Relaxed structures: InSnO3Br

Biaxial strain was applied to InSnO3Br in the (001) plane. Positive strain is tensile. Indices refer to the conventional cell of the ordered crystal (Pmmm). The atoms and the rest of the lattice relaxed, so that the only stress is the imposed one.

InSnO3Br (Pmmm), +0.8% biaxial strain in the (001) plane, relaxed in PBEsol (VASP):
{"group": "Pmmm", "cell": {"a": 3.625, "b": 4.033, "c": 6.579}, "sites": [["Br", "1c", 0, 0, 0.5], ["In", "1h", 0.5, 0.5, 0.5], ["O", "1a", 0, 0, 0], ["O", "2t", 0.5, 0.5, 0.196], ["Sn", "1e", 0, 0.5, 0]]}

InSnO3Br (Pmmm), +1.6% biaxial strain in the (001) plane, relaxed in PBEsol (VASP):
{"group": "Pmmm", "cell": {"a": 3.654, "b": 4.065, "c": 6.565}, "sites": [["Br", "1c", 0, 0, 0.5], ["In", "1h", 0.5, 0.5, 0.5], ["O", "1a", 0, 0, 0], ["O", "2t", 0.5, 0.5, 0.1954], ["Sn", "1e", 0, 0.5, 0]]}

InSnO3Br (Pmmm), +2.4% biaxial strain in the (001) plane, relaxed in PBEsol (VASP):
{"group": "Pmmm", "cell": {"a": 3.683, "b": 4.097, "c": 6.552}, "sites": [["Br", "1c", 0, 0, 0.5], ["In", "1h", 0.5, 0.5, 0.5], ["O", "1a", 0, 0, 0], ["O", "2t", 0.5, 0.5, 0.1949], ["Sn", "1e", 0, 0.5, 0]]}

InSnO3Br (Pmmm), +2.4% biaxial strain in the (001) plane, other dimensions held, relaxed in PBEsol (VASP):
{"group": "Pmmm", "cell": {"a": 3.683, "b": 4.097, "c": 6.595}, "sites": [["Br", "1c", 0, 0, 0.5], ["In", "1h", 0.5, 0.5, 0.5], ["O", "1a", 0, 0, 0], ["O", "2t", 0.5, 0.5, 0.1956], ["Sn", "1e", 0, 0.5, 0]]}
